Relaxed surfaces of Sr6TaAlGe2Zr2O18 (I4/m)

Miller indices refer to the conventional cell with roughly a = 5.6 Å, c = 23.7 Å. A slab's termination, or an adsorbate's site, needn't be the most stable one. Unless it was free, the lattice is the bulk crystal's, which may come from another functional.

A (001) slab (1 Al, 2 Ge, 18 O, 6 Sr, 1 Ta and 2 Zr atoms), relaxed in r2SCAN with the first 10 atoms held:
30
Lattice="5.5593 0 0 0 5.5593 0 0 0 25.3732" pbc="T T F"
O 2.78 2.78 11.721
O 0 0 11.842
Sr 2.78 0 11.783
Sr 0 2.78 11.783
Al 0 0 13.712
O 4.129 1.329 13.712
O 1.329 1.43 13.712
Ta 2.78 2.78 13.712
O 4.231 4.129 13.712
O 1.43 4.231 13.712
O 0 0 7.697
O 2.78 2.78 7.811
Sr 2.78 0 7.921
Sr 0 2.78 7.921
Ge 2.78 2.78 9.688
Zr 0 0 9.774
O 1.61 1.307 9.773
O 4.252 1.61 9.773
O 1.307 3.949 9.773
O 3.949 4.252 9.773
O 0 0 15.642
Sr 2.78 0 15.745
Sr 0 2.78 15.745
O 2.78 2.78 15.677
Ge 2.78 2.78 17.51
Zr 0 0 17.617
O 1.472 1.463 17.627
O 4.097 1.472 17.627
O 1.463 4.088 17.627
O 4.088 4.097 17.627

A (112) slab (3 Al, 6 Ge, 54 O, 18 Sr, 3 Ta and 6 Zr atoms), relaxed in r2SCAN:
90
Lattice="7.862 0 0 0 12.5 0 0 0 26.6446" pbc="T T F"
O 7.861 5.741 7.928
O 5.603 7.555 7.923
O 3.95 12.25 7.904
O 2.284 7.39 8.074
Zr 7.749 7.602 8.288
Ge 3.947 7.727 8.522
Sr 2.068 1.278 8.585
Sr 5.786 1.297 8.581
O 0.09 2.932 8.846
O 3.856 3.047 9.03
O 0.053 9.585 8.951
O 3.907 9.351 9.221
Sr 1.893 4.969 9.33
Sr 6.041 4.943 9.44
Ta 3.943 11.327 9.528
O 5.928 11.292 9.662
O 1.947 11.392 9.67
Al 0.003 11.195 9.765
O 4.091 6.633 9.924
O 7.806 0.509 10.035
O 7.685 7.136 10.235
O 4.014 0.677 10.364
Zr 0.016 2.495 10.786
Ge 3.93 2.555 10.841
O 5.815 2.603 10.802
Sr 1.918 8.912 10.84
Sr 5.892 8.928 10.896
O 2.059 2.352 10.965
O 0.092 4.548 11.281
O 3.826 4.279 11.499
O 0.018 10.637 11.471
O 3.917 10.753 11.553
O 1.853 6.478 11.85
Ge 0.002 6.295 12.018
Zr 3.914 6.276 12.016
Sr 5.839 0.005 12.117
O 5.998 6.197 12.081
Sr 2.067 12.49 12.129
O 3.999 8.254 12.57
O 4.061 1.897 12.678
O 7.78 8.141 12.709
O 7.726 1.894 12.858
Sr 1.979 3.758 13.332
Sr 5.883 3.797 13.312
Ta 0 10.028 13.322
O 1.974 9.956 13.316
Al 3.931 10.028 13.322
O 5.888 10.099 13.329
O 0.136 5.661 13.786
O 0.082 11.914 13.935
O 3.801 5.658 13.967
O 3.863 11.802 14.075
Sr 2.023 7.55 14.527
Sr 5.795 7.565 14.516
Zr 3.948 1.279 14.628
Ge 7.86 1.261 14.627
O 1.864 1.358 14.564
O 6.009 1.077 14.795
O 4.036 3.276 15.146
O 3.945 9.302 15.091
O 7.844 9.418 15.173
O 7.771 3.007 15.364
O 5.803 5.203 15.68
Sr 1.97 11.127 15.748
O 2.047 4.952 15.843
Ge 3.932 5 15.803
Sr 5.944 11.143 15.805
Zr 7.846 5.06 15.859
O 3.848 6.878 16.281
O 0.177 0.419 16.41
O 0.056 7.047 16.61
O 3.771 0.922 16.721
Al 7.859 8.861 16.879
O 5.915 8.663 16.975
O 1.934 8.763 16.983
Ta 3.919 8.728 17.117
Sr 1.821 2.612 17.205
Sr 5.969 2.586 17.315
O 3.955 10.704 17.424
O 4.006 4.508 17.614
O 7.809 10.47 17.694
O 7.772 4.623 17.799
Sr 2.076 6.258 18.064
Sr 5.794 6.277 18.06
Ge 3.915 12.328 18.123
Zr 0.113 12.453 18.357
O 5.578 0.165 18.571
O 2.259 0 18.722
O 0.001 1.814 18.717
O 3.912 7.806 18.741

A (001) slab (1 Al, 2 Ge, 18 O, 6 Sr, 1 Ta and 2 Zr atoms), relaxed in r2SCAN with the first 10 atoms held:
30
Lattice="5.5593 0 0 0 5.5593 0 0 0 25.3479" pbc="T T F"
Sr 2.78 0 11.62
Sr 0 2.78 11.62
O 2.78 2.78 11.561
O 0 0 11.682
O 4.088 1.17 13.619
O 1.17 1.472 13.619
Zr 2.78 2.78 13.6
O 4.389 4.088 13.619
O 1.472 4.389 13.619
Ge 0 0 13.652
O 0 0 7.703
O 2.78 2.78 7.758
Sr 2.78 0 7.892
Sr 0 2.78 7.892
Al 2.78 2.78 9.631
Ta 0 0 9.666
O 1.433 1.37 9.683
O 4.189 1.433 9.683
O 1.37 4.127 9.683
O 4.127 4.189 9.683
O 0 0 15.61
Sr 2.78 0 15.727
Sr 0 2.78 15.727
O 2.78 2.78 15.661
Ge 2.78 2.78 17.468
Zr 0 0 17.613
O 1.476 1.449 17.612
O 4.11 1.476 17.612
O 1.449 4.084 17.612
O 4.084 4.11 17.612

A (110) slab (3 Al, 6 Ge, 54 O, 18 Sr, 3 Ta and 6 Zr atoms), relaxed in r2SCAN with the first 30 atoms held:
90
Lattice="7.862 0 0 -3.931 11.8658 0 0 0 25.538" pbc="T T F"
O 4.144 3.928 11.631
O 0.213 7.938 11.631
O 0.072 0 11.714
O 3.859 0 11.743
Sr 1.966 1.929 11.728
Sr 5.897 1.929 11.728
Sr -1.966 5.933 11.728
Sr 1.966 5.933 11.728
Sr -1.966 9.937 11.728
Sr 1.966 9.937 11.728
O -0.213 3.928 11.826
O 3.718 7.938 11.826
O 1.868 3.928 13.481
O -2.063 7.938 13.481
O 5.882 0 13.622
Ta 0 0 13.694
Al 3.931 0 13.694
O 3.931 1.87 13.694
O 0 1.991 13.694
Zr 3.931 3.909 13.694
Ge 0 3.961 13.694
O 0 5.854 13.694
O 3.931 6.012 13.694
Ge 3.931 7.905 13.694
Zr 0 7.957 13.694
O 3.931 9.875 13.694
O 0 9.996 13.694
O 1.98 0 13.766
O 5.994 3.928 13.907
O 2.063 7.938 13.907
O 0.208 3.935 7.694
O 4.139 7.931 7.694
O 4.035 0 7.782
O 7.774 0 7.801
O 3.739 3.917 7.85
O -0.192 7.949 7.85
Sr 5.975 1.869 7.955
Sr 1.934 1.988 7.952
Sr 1.989 5.828 7.955
Sr -1.942 6.038 7.955
Sr -1.997 9.878 7.952
Sr 2.044 9.997 7.955
O 5.809 3.925 9.553
O 1.878 7.941 9.553
Al 0.013 0 9.705
O 1.956 0 9.693
Zr -0.007 3.922 9.735
Ge 3.942 3.949 9.705
Ge 0.011 7.917 9.705
Zr 3.924 7.944 9.735
Ta 3.927 0 9.753
O 5.915 0 9.837
O 0.008 1.874 9.765
O 3.938 1.985 9.761
O 3.943 5.85 9.755
O 0.012 6.016 9.755
O 0.007 9.881 9.761
O 3.939 9.991 9.765
O 2.065 3.932 9.945
O -1.866 7.934 9.945
O 3.999 0 15.641
O 0.181 3.928 15.649
O 4.112 7.938 15.649
O 7.799 0 15.655
Sr 1.956 1.935 15.748
O 3.735 3.915 15.728
O -0.196 7.951 15.728
Sr -1.975 9.931 15.748
Sr 5.925 1.964 15.76
Sr -1.954 5.908 15.789
Sr 1.977 5.957 15.789
Sr 1.993 9.902 15.76
O 1.972 0 17.529
Ta 3.953 0 17.506
Al 7.86 0 17.474
Ge 3.916 3.963 17.517
Ge -0.015 7.903 17.517
O 5.902 0 17.629
O 0.005 1.867 17.609
O 3.936 1.981 17.608
O 5.773 3.92 17.562
O 3.936 5.843 17.596
O 0.005 6.023 17.596
O 1.842 7.946 17.562
O 0.005 9.885 17.608
O 3.936 9.999 17.609
Zr 0.053 3.892 17.65
Zr 3.984 7.974 17.65
O 2.1 3.918 17.848
O -1.831 7.948 17.848

A (100) slab (4 Al, 8 Ge, 72 O, 24 Sr, 4 Ta and 8 Zr atoms), relaxed in r2SCAN:
120
Lattice="5.5593 0 0 0 23.7317 0 0 0 26.438" pbc="T T F"
O 1.726 0 8.017
O 4.213 3.935 7.972
O 1.896 7.903 8.009
O 1.896 15.829 8.009
O 4.213 19.797 7.972
O 3.965 11.866 8.067
Sr 2.955 2.012 8.91
Sr 2.935 5.912 8.934
Sr 2.87 10.002 8.935
Sr 2.87 13.729 8.935
Sr 2.935 17.82 8.934
Sr 2.955 21.72 8.91
O 0.043 1.947 9.108
O 0.046 5.9 9.128
Zr 0.307 7.992 9.068
O 0.116 10.028 9.066
O 0.116 13.704 9.066
Zr 0.307 15.74 9.068
O 0.046 17.831 9.128
O 0.043 21.785 9.108
Ta 0.295 0 9.203
Ge 5.465 4.011 9.182
Al 5.334 11.866 9.171
Ge 5.465 19.72 9.182
O 1.599 3.929 9.915
O 1.599 19.802 9.915
O 4.007 0 10.159
O 3.973 7.974 10.303
O 1.569 11.866 10.286
O 3.973 15.758 10.303
O 4.486 3.949 10.695
O 4.367 11.866 10.738
O 4.486 19.783 10.695
O 1.262 0 10.765
O 1.27 7.978 10.803
O 1.27 15.753 10.803
Al 2.861 0 11.804
O 2.784 1.893 11.781
Zr 2.737 3.922 11.818
O 2.784 6.019 11.784
Sr 5.55 6.004 11.842
Ge 2.849 7.918 11.801
Sr 5.55 9.924 11.838
Ta 2.734 11.866 11.845
Sr 5.55 13.807 11.838
Ge 2.849 15.814 11.801
O 2.784 17.713 11.784
Sr 5.55 17.727 11.842
Zr 2.737 19.81 11.818
O 2.784 21.839 11.781
Sr 5.533 1.945 11.882
O 2.799 9.872 11.896
O 2.799 13.859 11.896
Sr 5.533 21.786 11.882
O 4.341 0 12.979
O 1.095 3.965 13.049
O 4.335 7.925 12.978
O 4.335 15.807 12.978
O 1.095 19.767 13.049
O 1.199 11.866 13.08
O 1.58 0 13.358
O 1.685 7.901 13.389
O 1.685 15.83 13.389
O 4.004 3.941 13.46
O 3.998 11.866 13.459
O 4.004 19.791 13.46
O 5.54 1.994 14.542
O 5.54 21.738 14.542
Ta 0.046 0 14.593
Sr 2.789 1.941 14.6
Ge 5.489 3.948 14.637
Sr 2.789 5.862 14.597
Zr 0.042 7.944 14.62
Sr 2.806 9.92 14.556
Al 5.478 11.866 14.634
Sr 2.806 13.811 14.556
Zr 0.042 15.788 14.62
Sr 2.789 17.87 14.597
Ge 5.489 19.784 14.637
Sr 2.789 21.79 14.6
O 5.555 5.847 14.654
O 5.555 9.973 14.657
O 5.555 13.759 14.657
O 5.555 17.885 14.654
O 1.51 3.887 15.635
O 1.51 19.844 15.635
O 3.972 0 15.7
O 3.853 7.917 15.743
O 1.518 11.866 15.673
O 3.853 15.815 15.743
O 4.366 3.892 16.135
O 4.366 19.84 16.135
O 1.211 0 16.152
O 4.332 11.866 16.279
O 1.18 7.937 16.523
O 1.18 15.795 16.523
Ta 2.485 11.866 17.235
Al 3.005 0 17.267
O 2.734 5.965 17.31
Ge 2.874 7.854 17.256
O 2.737 9.919 17.33
O 2.737 13.813 17.33
Ge 2.874 15.877 17.256
O 2.734 17.766 17.31
O 2.664 1.838 17.372
Zr 2.473 3.874 17.37
Zr 2.473 19.858 17.37
O 2.664 21.894 17.372
Sr 5.469 1.863 17.503
Sr 5.404 5.954 17.504
Sr 5.384 9.854 17.528
Sr 5.384 13.877 17.528
Sr 5.404 17.778 17.504
Sr 5.469 21.868 17.503
O 4.374 0 18.371
O 0.884 3.963 18.429
O 1.054 11.866 18.421
O 0.884 19.769 18.429
O 4.125 7.931 18.466
O 4.125 15.801 18.466
